Relaxed structures from a DFT study of these cases:
- P in place of one Si atom in the top plane of the Si-terminated hexagonal MoSi2(10-11) surface
- P in place of one Si atom 0.6 Å below the Si-terminated hexagonal MoSi2(10-11) surface
- P in place of one Si atom 2.7 Å below the Si-terminated hexagonal MoSi2(10-11) surface
- P in place of one Si atom 4.5 Å below the Si-terminated hexagonal MoSi2(10-11) surface

They can include metastable forms, forms that only their symmetry keeps from distorting, and reference structures, such as a clean host or a free molecule. Many lattices were held, and may come from another functional. Learned potentials proposed many of the starting structures, and made any amorphous part.

A slab (18 Mo, 1 P and 39 Si atoms), relaxed in rev-vdW-DF2 with the first 18 atoms held:
58
Lattice="8.0505 0 0 -2.6412 8.8361 0 0 0 23.8" pbc="T T F"
Si 4.406 2.539 5.5
Si 6.859 3.272 5.518
Si 3.085 6.957 5.5
Si 5.538 7.69 5.518
Si 1.932 0.578 6.096
Si 0.611 4.996 6.096
Mo 4.406 0.114 6.648
Si 6.879 0.835 6.639
Mo 3.085 4.532 6.648
Si 5.559 5.253 6.639
Mo 0.622 2.592 7.217
Mo -0.699 7.01 7.217
Si 3.085 2.107 7.795
Mo 5.548 2.862 7.786
Si 1.764 6.525 7.795
Mo 4.228 7.28 7.786
Si 0.632 0.189 8.338
Si -0.689 4.607 8.338
Si 5.498 0.477 8.895
Si 1.752 4.174 8.871
Si 4.181 4.897 8.89
Si 0.428 8.592 8.874
Si 7.309 2.18 9.497
Si 5.991 6.603 9.499
Si 2.886 6.861 10.047
Mo 1.73 1.719 10.076
Si 4.209 2.442 10.05
Mo 0.412 6.138 10.075
Mo 5.982 4.211 10.607
Mo 4.66 8.628 10.607
Mo 4.182 0.047 11.197
Si 0.402 3.711 11.194
Mo 2.871 4.459 11.189
Si -0.92 8.126 11.215
Si 5.966 1.777 11.748
Si 4.644 6.198 11.734
Si 0.355 1.348 12.32
Si -0.972 5.766 12.328
Si 2.825 2.092 12.392
Si 1.487 6.516 12.387
Si 4.621 3.832 13.03
Si 3.278 8.236 13.018
Mo -0.961 3.332 13.376
Mo -2.313 7.739 13.38
Si 1.504 4.061 13.487
Si 0.163 8.475 13.542
Mo 4.633 1.381 14.089
Mo 3.294 5.785 14.057
Mo 0.113 6.043 14.541
Mo 1.4 1.667 14.55
Si 7.083 0.849 14.775
Si 5.743 5.402 14.826
Si 3.215 3.366 15.164
Si 1.924 7.759 15.177
Si 5.85 3.131 15.693
P 0.077 3.558 15.664
Si -1.196 8.022 15.749
Si 4.481 7.45 15.775

A slab (18 Mo, 1 P and 39 Si atoms), relaxed in rev-vdW-DF2 with the first 18 atoms held:
58
Lattice="8.0505 0 0 -2.6412 8.8361 0 0 0 23.8" pbc="T T F"
Si 4.406 2.539 5.5
Si 6.859 3.272 5.518
Si 3.085 6.957 5.5
Si 5.538 7.69 5.518
Si 1.932 0.578 6.096
Si 0.611 4.996 6.096
Mo 4.406 0.114 6.648
Si 6.879 0.835 6.639
Mo 3.085 4.532 6.648
Si 5.559 5.253 6.639
Mo 0.622 2.592 7.217
Mo -0.699 7.01 7.217
Si 3.085 2.107 7.795
Mo 5.548 2.862 7.786
Si 1.764 6.525 7.795
Mo 4.228 7.28 7.786
Si 0.632 0.189 8.338
Si -0.689 4.607 8.338
Si 5.499 0.478 8.894
Si 1.75 4.174 8.875
Si 4.179 4.898 8.894
Si 0.429 8.592 8.874
Si 7.31 2.183 9.499
Si 5.992 6.602 9.499
Si 4.208 2.445 10.048
Si 2.886 6.862 10.048
Mo 1.731 1.721 10.069
Mo 0.413 6.136 10.075
Mo 5.982 4.212 10.604
Mo 4.662 8.627 10.607
Mo 4.185 0.046 11.192
Si 0.4 3.709 11.209
Mo 2.868 4.465 11.202
Si -0.917 8.123 11.216
Si 5.962 1.779 11.738
Si 4.65 6.199 11.735
Si 0.346 1.347 12.328
Si -0.969 5.761 12.334
Si 2.816 2.089 12.364
Si 1.501 6.516 12.388
Si 4.602 3.834 13.037
Si 3.285 8.243 13.035
Mo 7.057 3.317 13.368
Mo -2.312 7.738 13.379
Si 1.488 4.053 13.529
Si 0.167 8.475 13.533
Mo 4.606 1.396 14.072
Mo 3.295 5.786 14.074
Mo 1.463 1.669 14.538
Mo 0.134 6.064 14.542
Si 7.098 0.944 14.781
Si 5.784 5.368 14.826
P 3.232 3.331 15.165
Si 1.93 7.785 15.177
Si 0.139 3.609 15.728
Si 4.507 7.497 15.739
Si -1.173 8.032 15.744
Si 5.839 3.103 15.755

A slab (18 Mo, 1 P and 39 Si atoms), relaxed in rev-vdW-DF2 with the first 18 atoms held:
58
Lattice="8.0505 0 0 -2.6412 8.8361 0 0 0 23.8" pbc="T T F"
Si 4.406 2.539 5.5
Si 6.859 3.272 5.518
Si 3.085 6.957 5.5
Si 5.538 7.69 5.518
Si 1.932 0.578 6.096
Si 0.611 4.996 6.096
Mo 4.406 0.114 6.648
Si 6.879 0.835 6.639
Mo 3.085 4.532 6.648
Si 5.559 5.253 6.639
Mo 0.622 2.592 7.217
Mo -0.699 7.01 7.217
Si 3.085 2.107 7.795
Mo 5.548 2.862 7.786
Si 1.764 6.525 7.795
Mo 4.228 7.28 7.786
Si 0.632 0.189 8.338
Si -0.689 4.607 8.338
Si 5.504 0.482 8.893
Si 1.75 4.175 8.873
Si 4.179 4.896 8.891
Si 0.435 8.589 8.884
Si 7.32 2.184 9.492
Si 5.994 6.605 9.492
Si 4.207 2.444 10.048
Si 2.889 6.863 10.042
Mo 1.741 1.715 10.08
Mo 0.411 6.142 10.074
Mo 5.985 4.213 10.6
Mo 4.668 8.632 10.594
Mo 4.223 0.041 11.226
Si 0.402 3.71 11.217
Mo 2.861 4.467 11.193
Si -0.913 8.134 11.208
Si 5.982 1.801 11.719
Si 4.65 6.185 11.711
Si 0.352 1.355 12.331
Si -0.988 5.768 12.331
Si 2.821 2.103 12.395
Si 1.474 6.495 12.381
Si 4.601 3.835 13.036
P 3.248 8.246 13.088
Mo 7.056 3.32 13.378
Mo 5.677 7.75 13.356
Si 1.487 4.065 13.543
Si 0.137 8.476 13.531
Mo 4.631 1.352 14.051
Mo 3.3 5.823 14.06
Mo 1.444 1.655 14.544
Mo 0.108 6.074 14.534
Si 5.764 5.341 14.797
Si 7.104 0.993 14.893
Si 3.251 3.366 15.188
Si 1.891 7.789 15.213
Si 0.13 3.604 15.745
Si -1.192 8.038 15.715
Si 5.803 3.081 15.761
Si 4.506 7.519 15.759

A slab (18 Mo, 1 P and 39 Si atoms), relaxed in rev-vdW-DF2 with the first 18 atoms held:
58
Lattice="8.0505 0 0 -2.6412 8.8361 0 0 0 23.8" pbc="T T F"
Si 4.406 2.539 5.5
Si 6.859 3.272 5.518
Si 3.085 6.957 5.5
Si 5.538 7.69 5.518
Si 1.932 0.578 6.096
Si 0.611 4.996 6.096
Mo 4.406 0.114 6.648
Si 6.879 0.835 6.639
Mo 3.085 4.532 6.648
Si 5.559 5.253 6.639
Mo 0.622 2.592 7.217
Mo -0.699 7.01 7.217
Si 3.085 2.107 7.795
Mo 5.548 2.862 7.786
Si 1.764 6.525 7.795
Mo 4.228 7.28 7.786
Si 0.632 0.189 8.338
Si -0.689 4.607 8.338
Si 1.764 4.184 8.844
Si 5.495 0.469 8.89
Si 4.195 4.892 8.895
Si 0.426 8.597 8.872
Si 7.302 2.165 9.477
Si 5.998 6.603 9.5
Si 4.211 2.45 10.048
Si 2.887 6.859 10.049
Mo 1.727 1.743 10.085
Mo 0.416 6.114 10.087
Mo 6.016 4.206 10.62
Mo 4.67 8.632 10.598
Mo 4.189 0.044 11.185
P 0.41 3.7 11.22
Mo 2.843 4.449 11.183
Si -0.911 8.13 11.213
Si 5.964 1.77 11.74
Si 4.639 6.193 11.742
Si 0.359 1.324 12.336
Si -0.973 5.793 12.341
Si 2.836 2.096 12.396
Si 1.505 6.529 12.399
Si 4.625 3.836 13.027
Si 3.297 8.25 13.03
Mo -0.96 3.329 13.339
Mo -2.302 7.745 13.373
Si 0.174 8.483 13.54
Si 1.514 4.067 13.58
Mo 4.641 1.38 14.061
Mo 3.321 5.798 14.066
Mo 1.448 1.661 14.537
Mo 0.133 6.069 14.544
Si 7.107 0.933 14.795
Si 5.788 5.362 14.802
Si 3.278 3.353 15.191
Si 1.942 7.777 15.177
Si 5.84 3.073 15.72
Si 0.134 3.613 15.742
Si 4.519 7.494 15.748
Si -1.173 8.036 15.746
